Relaxed structures from a DFT study of gaseous BFCl; name: chlorofluoroboron

They can include metastable forms and fragments. An ion may have rearranged or come apart. Learned potentials proposed many of the starting structures.

The neutral form of BFCl (1 B, 1 Cl and 1 F atoms, doublet), relaxed in ωB97X-D3(BJ):
3
pbc="F F F"
B -0.439 0.251 -0.01
F 0.142 0.572 -1.137
Cl 0.297 -0.823 1.147

The cation of BFCl (1 B, 1 Cl and 1 F atoms, charge +1, singlet), relaxed in ωB97X-D3(BJ):
3
pbc="F F F"
B -0.015 0.07 -0.101
F -0.158 0.757 -1.119
Cl 0.173 -0.826 1.22

The anion of BFCl (1 B, 1 Cl and 1 F atoms, charge -1, singlet), relaxed in ωB97X-D3(BJ):
3
pbc="F F F"
B -0.624 0.379 -0.138
F 0.321 0.488 -1.09
Cl 0.303 -0.868 1.228
